Relaxed structures: amorphous La66Si19Zr15 oxide

A learned potential made each cell by melting and quenching, and DFT then relaxed it at 0 K.

A cell of the glass, with its volume free (La24O62Si7Zr6), relaxed in r2SCAN+rVV10:
99
Lattice="11.476 0 0 0 11.476 0 0 0 11.476" pbc="T T T"
La 5.67 9.935 0.11
O 9.443 3.442 0.182
O 3.12 0.18 0.717
O 1.183 4.481 0.656
La 0.244 0.794 0.763
O 3.592 5.431 0.941
O 6.4 0.695 0.996
O 9.542 7.697 1.099
La 10.436 5.346 1.339
O 9.546 0.08 1.427
Si 5.195 5.42 1.36
O 3.298 9.151 1.639
O 0.804 7.049 1.702
O 8.13 5.572 1.931
O 5.578 6.874 1.95
Zr 7.634 7.59 1.896
La 4.653 1.973 2.007
Si 2.944 10.682 2.029
O 6.482 9.453 2.178
Zr 2.049 5.636 2.297
La 11.126 9.009 2.301
O 5.514 4.269 2.476
O 1.388 10.816 2.504
O 0.63 1.905 2.925
La 7.739 11.419 2.86
O 4.05 11.198 3.133
O 2.784 3.591 3.177
O 0.431 4.58 3.415
O 8.855 9.152 3.371
O 3.257 6.517 3.58
La 4.678 8.422 3.569
O 6.37 1.73 3.707
Si 1.279 3.169 3.669
La 7.746 3.932 3.802
O 7.028 7.57 4.114
O 0.003 9.403 4.474
Si 7.851 8.875 4.626
La 0.71 0.101 4.777
La 4.388 4.81 4.829
O 6.916 10.197 4.939
O 9.264 2.483 4.992
O 9.051 5.447 5.027
La 5.082 0.49 5.344
O 1.277 2.867 5.295
O 2.821 0.17 5.61
O 6.543 4.384 5.724
O 5.068 6.945 5.777
La 10.831 4.422 5.94
O 4.252 9.445 5.994
O 10.014 0.141 6.112
O 4.29 2.63 6.053
O 8.53 8.55 6.073
Si 9.207 1.551 6.336
O 0.637 6.445 6.26
La 10.924 8.47 6.424
La 7.53 6.338 6.62
O 3.169 4.98 6.737
Si 4.668 8.099 6.821
O 7.66 1.227 6.855
O 0.976 10.119 6.86
Zr 2.58 2.916 7.129
Zr 2.906 10.558 7.328
O 10.122 2.329 7.488
O 3.335 7.769 7.739
La 7.543 10.326 7.665
La 6.063 3.134 7.819
Zr 1.908 6.096 7.764
O 5.967 8.312 7.801
O 4.664 0.095 7.899
O 1.941 1.142 7.867
O 9.871 5.34 7.947
O 1.069 4.185 8.046
La 11.312 0.041 8.397
O 9.708 9.867 8.383
O 6.522 5.347 8.514
O 3.736 3.134 8.819
O 0.208 7.329 8.81
Si 10.309 6.464 9.058
O 8.935 7.311 9.211
O 2.143 10.452 9.31
O 7.52 2.962 9.582
La 10.876 3.308 9.59
La 5.01 6.813 9.684
O 2.743 5.922 9.756
La 3.386 1.013 9.905
O 7.453 10.692 10.024
O 10.383 1.037 10.269
O 10.499 5.612 10.435
O 1.443 2.368 10.481
La 7.925 5.045 10.478
O 4.137 8.688 10.465
La 9.25 9.191 10.628
La 1.892 8.559 10.686
Zr 2.66 4.085 10.821
La 8.193 1.36 11.054
O 5.856 5.219 11.371
O 7.115 8.032 11.401
O 4.026 2.817 11.472
O 0.075 9.831 11.454

A cell of the glass, with its volume free (La24O60Si7Zr5), relaxed in r2SCAN+rVV10:
96
Lattice="11.4462 0 0 0 11.4462 0 0 0 11.4462" pbc="T T T"
O 7.632 11.139 0.016
O 8.537 2.313 0.112
O 0.908 8.273 0.151
Zr 9.557 0.428 0.346
La 7.834 5.031 0.282
La 6.29 1.665 0.651
Si 5.47 7.223 0.706
La 3.319 9.607 0.656
O 11.099 1.428 1.377
O 2.081 5.786 1.423
La 3.84 4.197 1.574
O 6.845 7.025 1.57
O 4.136 7.356 1.615
Zr 1.663 1.391 1.703
O 6.203 3.77 1.823
O 5.024 10.787 1.804
O 9.418 5.382 1.903
La 7.125 9.587 1.862
O 1.629 10.78 2.003
La 10.856 8.932 2.098
O 3.877 1.631 2.172
O 9.254 10.962 2.197
O 1.745 3.246 2.268
La 0.081 4.749 2.746
Si 4.756 0.445 2.963
O 6.218 1.147 3.159
Zr 2.653 6.939 3.178
O 0.557 7.191 3.175
O 8.901 8.359 3.21
O 3.051 8.985 3.296
La 8.209 6.205 3.646
La 10.328 1.068 3.699
O 3.67 5.232 3.69
O 1.277 1.025 4.049
O 6.309 9.56 4.039
O 10.159 3.258 4.117
Zr 1.836 10.457 4.081
O 3.959 0.063 4.315
O 11.362 9.862 4.258
La 5.705 3.083 4.443
O 6.526 5.159 5.007
O 0.751 5.15 5.067
O 8.63 0.581 5.183
La 8.295 9.617 5.154
O 2.423 7.36 5.252
La 4.526 9.057 5.432
O 9.6 6.112 5.537
La 0.077 7.496 5.549
O 7.199 7.56 5.88
O 2.422 10.301 6.048
O 4.097 3.217 6.138
La 2.448 1.509 6.202
Si 6.286 6.244 6.187
La 10.537 4.041 6.26
La 2.79 5.19 6.284
O 6.678 2.101 6.366
O 4.769 6.78 6.363
Si 7.91 1.077 6.57
O 9.842 8.872 6.784
O 1.206 3.202 7.121
O 7.681 11.049 7.289
O 9.103 1.81 7.427
O 6.702 5.627 7.635
O 0.784 0.451 7.742
O 4.749 9.538 7.804
La 8.781 7.092 7.949
O 11.148 5.991 7.992
La 10.282 10.812 8.023
La 5.37 3.496 8.446
La 2.58 10.181 8.475
O 3.243 1.549 8.719
O 3.666 5.309 8.665
O 10.139 3.726 8.84
La 5.126 7.295 8.897
O 7.295 8.385 8.996
O 0.254 9.135 9.028
O 6.786 1.451 9.274
La 0.736 2.296 9.258
La 6.413 10.513 9.325
Zr 8.52 2.422 9.433
Si 10.73 5.183 9.363
O 7.34 4.014 9.687
O 10.127 0.986 9.841
O 3.174 8.277 9.849
O 9.549 5.992 10.111
O 0.571 4.707 10.234
Si 3.626 1.473 10.311
O 4.336 0.034 10.584
La 2.17 6.351 10.604
Si 0.436 9.49 10.604
O 1.596 10.632 10.631
O 4.599 2.728 10.723
O 5.269 5.982 11.12
O 2.257 1.787 11.176
O 10.478 10.038 11.26
O 5.612 8.673 11.388

A cell of the glass, with its volume free (La26O65Si7Zr6), relaxed in r2SCAN+rVV10:
104
Lattice="11.6478 0 0 0 11.6478 0 0 0 11.6478" pbc="T T T"
La 9.759 3.133 0.025
O 3.218 7.14 0.314
La 0.664 6.453 0.395
Zr 1.972 3.136 0.531
La 4.795 11.379 0.517
O 6.924 10.191 0.58
O 6.353 6.963 0.792
Si 3.069 8.661 0.847
O 8.247 5.097 0.903
O 3.958 2.799 0.952
La 6.445 2.975 1.272
La 0.718 11.544 1.268
O 10.206 10.11 1.441
La 8.499 0.048 1.611
O 10.775 1.503 1.598
O 1.629 8.762 1.612
O 2.038 5.081 1.712
La 4.344 5.49 1.658
O 10.551 7.049 1.794
O 4.276 9.045 1.903
O 8.462 2.455 2.014
O 3.071 11.601 2.112
O 10.781 4.211 2.243
La 6.626 8.537 2.383
O 1.604 2.491 2.462
O 5.867 0.843 2.607
Zr 9.584 5.655 2.895
O 5.321 3.803 3.126
Zr 10.068 2.32 3.333
La 10.952 8.889 3.305
La 3.605 1.833 3.418
O 5.307 6.764 3.411
O 0.692 10.759 3.555
La 1.132 4.42 3.737
La 2.89 9.877 3.715
O 7.171 10.495 3.749
O 8.446 7.373 3.802
O 9.339 0.625 3.944
Si 6.158 0.076 4.038
O 8.88 4.107 4.221
O 11.059 5.948 4.441
O 3.187 5.682 4.698
O 4.718 11.234 4.65
Si 4.58 6.564 4.83
O 1.195 8.573 4.82
O 11.279 2.846 4.934
La 6.664 3.543 4.954
O 6.75 1.132 5.136
O 2.227 0.953 5.428
Si 8.467 7.887 5.398
O 4.137 8.035 5.398
O 9.582 9.098 5.404
O 4.487 2.851 5.629
O 5.459 5.633 5.872
O 7.004 8.391 5.962
La 8.624 11.308 6.025
La 1.411 6.84 6.119
O 1.621 4.039 6.186
La 0.852 10.485 6.246
La 10.12 4.61 6.35
Zr 0.846 2.047 6.439
O 8.823 6.616 6.36
O 10.885 0.387 6.453
Zr 3.784 4.371 6.817
Zr 5.177 9.226 6.848
La 4.378 0.851 6.975
O 7.883 3.996 7.143
O 3.386 10.227 7.14
O 6.222 10.872 7.335
O 2.801 5.952 7.713
O 8.573 1.439 7.77
O 11.274 2.965 7.91
O 11.469 6.095 7.898
La 6.995 6.281 7.909
O 0.707 8.571 7.915
O 1.253 0.616 7.975
O 3.124 2.876 8.064
Si 7.796 2.791 8.266
O 5.301 7.975 8.35
O 6.264 2.191 8.352
O 5.077 4.839 8.449
O 9.083 10.558 8.792
Si 0.208 7.37 8.904
La 10.604 0.782 8.98
La 1.214 4.305 8.988
La 7.115 0.072 9.509
La 2.294 10.957 9.509
O 4.377 0.367 9.61
O 8.423 3.274 9.673
La 3.901 6.563 9.683
O 1.464 6.787 9.809
La 4.637 2.869 9.994
O 7.616 6.405 10.131
O 10.77 7.606 10.069
O 0.077 10.737 10.474
O 2.928 4.431 10.665
La 9.793 9.545 10.77
O 9.149 0.702 10.987
O 1.776 1.424 11.17
O 0.239 4.104 11.189
O 3.23 9.675 11.248
O 6.265 1.374 11.347
O 5.861 4.759 11.367
Si 7.128 5.84 11.549

A cell of the glass, with its volume free (La24O62Si7Zr6), relaxed in r2SCAN+rVV10:
99
Lattice="11.4878 0 0 0 11.4878 0 0 0 11.4878" pbc="T T T"
O 8.435 8.595 0.402
O 6.045 7.454 0.623
O 6.443 4.897 0.654
O 5.742 0.817 0.946
O 9.049 5.896 0.885
La 0.244 10.554 1.099
O 0.218 5.477 1.192
La 6.167 9.677 1.184
O 10.015 2.021 1.406
La 1.823 7.146 1.409
La 8.238 3.594 1.499
La 0.872 2.824 1.633
O 3.624 5.673 1.821
O 10.745 8.284 1.833
Si 9.204 8.855 1.834
O 9.273 10.472 2.041
O 3.14 1.919 2.129
O 2.297 9.427 2.053
La 5.988 6.184 2.648
O 0.411 0.617 2.828
O 4.59 10.698 2.905
La 10.228 6.15 3.118
O 4.597 8.19 3.11
O 8.328 8.177 3.06
Si 3.541 9.437 3.065
La 5.131 1.73 3.195
O 7.5 2.245 3.301
O 8.011 5.251 3.484
La 9.511 0.842 3.572
O 10.465 3.678 3.695
O 1.466 6.699 3.684
O 5.316 4.156 3.919
O 1.515 3.29 4.073
La 3.097 4.959 4.16
La 1.805 0.477 4.544
O 2.861 9.601 4.562
Si 0.079 3.317 4.833
O 10.425 10.359 5.113
O 7.323 10.881 5.078
O 4.005 0.912 5.191
La 7.479 3.78 5.169
O 10.524 7.14 5.279
O 11.394 1.77 5.401
La 5.116 10.146 5.422
La 8.677 8.777 5.483
La 1.275 7.983 5.555
O 8.801 1.721 5.723
O 11.36 4.132 6.218
O 3.328 3.832 6.319
O 2.67 6.328 6.425
O 1.205 10.49 6.52
Si 11.058 10.403 6.612
O 8.075 6.855 6.805
Zr 7.573 0.533 6.881
O 6.475 2.456 6.969
O 5.14 5.55 7.113
O 5.552 8.517 7.057
Zr 10.22 2.317 7.167
Si 3.541 5.185 7.213
O 5.576 11.451 7.241
La 4.256 1.932 7.343
O 8.955 4.035 7.358
O 10.69 8.975 7.37
O 10.608 0.144 7.535
La 10.27 5.968 7.461
O 7.98 10.204 7.698
Zr 6.442 6.931 7.873
O 8.674 1.557 8.438
O 0.064 2.287 8.685
O 3.174 4.775 8.751
O 3.184 9.659 8.938
O 2.621 1.661 9.015
La 5.61 10.007 9.006
La 7.326 3.417 9.054
La 1.14 11.26 9.075
O 0.336 5.296 9.208
Zr 1.52 3.543 9.52
O 6.975 8.135 9.499
La 9.187 9.31 9.48
O 6.469 5.623 9.56
O 5.524 1.369 9.834
O 9.473 6.818 9.789
O 10.616 10.817 10.419
O 9.085 4.066 10.464
Si 3.05 9.066 10.468
La 10.051 1.638 10.596
O 7.145 10.903 10.727
O 3.258 7.478 10.774
Zr 10.578 5.321 10.907
O 1.533 9.454 10.889
Si 6.566 0.913 11.025
O 0.105 3.468 11.001
La 4.341 5.379 11.037
O 7.688 2.044 11.129
O 2.794 3.517 11.134
Zr 7.604 6.632 11.074
O 4.262 9.944 11.225
O 1.167 0.911 11.397
La 3.469 1.216 11.402

A cell of the glass, with its volume free (La24O60Si7Zr5), relaxed in r2SCAN+rVV10:
96
Lattice="11.3577 0 0 0 11.3577 0 0 0 11.3577" pbc="T T T"
La 4.571 0.58 0.019
O 2.749 5.339 0.162
La 1.289 3.388 0.482
O 11.308 5.264 0.593
O 5.644 9.562 0.609
O 0.313 1.077 0.742
O 5.399 2.785 0.845
La 5.006 5.459 1.03
La 7.851 10.753 0.98
Si 11.09 10.956 1.133
La 9.021 6.225 1.254
La 1.114 7.126 1.404
O 8.027 1.77 1.728
O 0.676 9.776 1.741
O 3.463 10.8 1.716
O 7.194 4.772 1.777
O 3.443 7.512 2.039
O 8.349 8.566 2.018
O 9.857 11.071 2.229
Zr 4.51 9.181 2.286
Zr 6.575 2.842 2.557
O 2.405 2.381 2.782
O 10.519 6.821 2.945
O 6.025 7.547 2.855
O 11.307 3.463 3.031
O 1.956 5.039 3.236
Si 7.25 8.575 3.216
O 6.593 10.093 3.289
O 5.035 4.542 3.353
Si 1.511 3.492 3.549
O 5.468 1.463 3.602
La 9.782 1.803 3.556
La 10.446 9.073 3.649
La 2.312 0.07 3.676
O 7.891 3.292 4.121
O 4.052 9.73 4.155
O 0.117 11.328 4.298
La 6.952 5.593 4.356
La 3.44 6.755 4.446
O 8.073 8.148 4.524
O 1.247 7.44 4.746
La 11.119 5.526 4.772
Zr 5.612 11.287 4.95
O 1.527 3.197 5.153
La 4.195 3.155 5.153
O 3.83 0.72 5.642
O 8.88 5.59 5.731
O 5.721 7.174 5.753
O 9.899 1.986 5.868
O 10.383 8.926 5.904
O 3.257 5.201 6.041
O 5.978 4.246 6.106
O 6.805 0.974 6.183
O 5.802 9.864 6.519
La 8.056 3.164 6.632
La 10.92 11.241 6.563
La 8.729 7.632 6.763
Si 5.296 8.353 6.809
O 1.671 10.213 6.793
O 3.72 8.074 7.022
O 0.092 5.661 7.115
La 1.315 7.921 7.072
La 1.346 3.682 7.543
La 3.107 0.124 7.797
O 3.589 2.999 7.76
La 4.827 5.556 7.783
O 0.892 1.213 8.08
O 6.129 7.891 8.16
La 7.076 0.011 8.465
O 10.882 8.232 8.51
O 9.441 10.729 8.481
O 7.133 4.996 8.559
O 8.45 2.076 8.816
O 2.455 5.586 8.822
O 5.331 1.708 9.11
O 8.736 7.079 9.058
Si 4.163 2.828 9.285
O 4.756 10.247 9.411
La 10.974 5.925 9.644
La 10.549 1.344 9.657
O 0.191 3.492 9.708
Si 7.757 5.952 9.694
Zr 9.647 9.014 9.828
O 4.862 4.175 9.855
Zr 5.699 8.604 10.13
O 7.612 9.401 10.081
Si 2.77 6.356 10.212
O 4.225 7.089 10.226
O 3.031 2.148 10.258
O 1.546 7.387 10.442
La 7.117 3.029 10.51
O 8.787 4.971 10.531
O 6.912 0.685 10.779
O 6.771 6.639 10.807
O 10.244 10.581 11.109
O 10.23 7.723 11.276

A cell of the glass, with its volume free (La24O60Si7Zr5), relaxed in r2SCAN+rVV10:
96
Lattice="11.4674 0 0 0 11.4674 0 0 0 11.4674" pbc="T T T"
O 7.863 2.88 0.241
O 8.006 11.389 0.186
La 9.397 9.307 0.621
O 8.574 5.394 0.681
O 7.177 8.338 0.661
Si 0.44 11.363 0.689
O 5.401 1.602 0.835
La 3.199 5.888 0.789
Si 8.618 3.894 1.244
O 3.097 3.548 1.265
O 10.186 3.389 1.437
Zr 5.301 8.41 1.382
O 1.921 11.25 1.376
O 10.728 0.092 1.786
O 5.488 6.211 1.83
O 4.798 10.355 1.78
O 10.062 7.294 1.905
La 1.467 2.402 1.982
O 0.879 5.997 2.238
O 0.773 8.75 2.224
La 6.797 0.244 2.285
O 3.564 7.821 2.45
La 5.311 3.705 2.531
La 7.76 6.601 2.579
Si 0.063 7.375 2.594
O 7.88 3.911 2.694
O 8.613 9.944 2.804
La 2.676 9.852 3.227
O 3.566 5.042 3.485
O 6.09 8.22 3.493
O 2.738 1.047 3.839
O 8.511 1.048 3.81
O 5.378 1.672 3.763
Zr 9.865 11.008 3.939
Zr 4.674 6.729 3.954
O 0.766 2.956 4.117
La 9.634 3.099 4.207
O 6.188 5.26 4.251
O 11.284 7.302 4.271
O 0.52 10.815 4.377
Si 4.208 0.964 4.628
La 1.625 5.268 4.59
O 8.716 6.518 4.846
O 4.467 10.839 4.891
O 2.8 7.635 5.067
Si 10.244 6.51 5.321
Zr 1.135 1.195 5.361
O 10.782 4.976 5.395
O 10.582 1.278 5.466
La 6.703 9.203 5.685
O 9.182 10.213 5.672
O 5.291 6.981 5.903
O 3.937 1.751 6.047
La 0.697 9.142 6.173
O 8.647 3.319 6.416
La 7.039 5.505 6.429
O 2.743 5.282 6.624
O 10.617 7.197 6.722
O 1.878 11.221 6.69
La 8.51 0.829 6.917
O 6.554 11.161 6.911
Zr 3.536 7.21 7.013
O 1.219 2.406 7.139
O 7.53 7.799 7.284
La 10.691 3.627 7.63
O 4.713 8.928 7.573
La 4.282 11.178 7.624
La 3.379 3.328 7.667
O 1.926 8.056 7.815
O 5.653 4.1 8.188
O 11.261 9.831 8.158
La 9.484 8.338 8.412
O 10.271 1.499 8.491
O 4.382 6.375 8.748
La 0.853 0.324 8.769
O 3.97 1.656 9.244
O 7.719 1.047 9.345
Si 5.501 5.324 9.307
O 6.903 6.106 9.334
La 5.988 8.297 9.427
O 8.138 9.799 9.634
O 2.677 10.544 9.597
O 10.429 3.961 9.84
La 1.466 8.477 10.015
O 5.785 10.843 10.071
Si 7.385 11.135 10.157
La 5.951 2.515 10.284
O 10.473 7.708 10.407
La 9.754 1.874 10.75
O 4.972 4.651 10.685
O 1.552 6.306 10.787
O 0.004 10.301 11.025
O 4.244 8.18 11.155
La 3.825 0.035 11.342
O 0.626 1.325 11.299
La 10.857 5.669 11.403
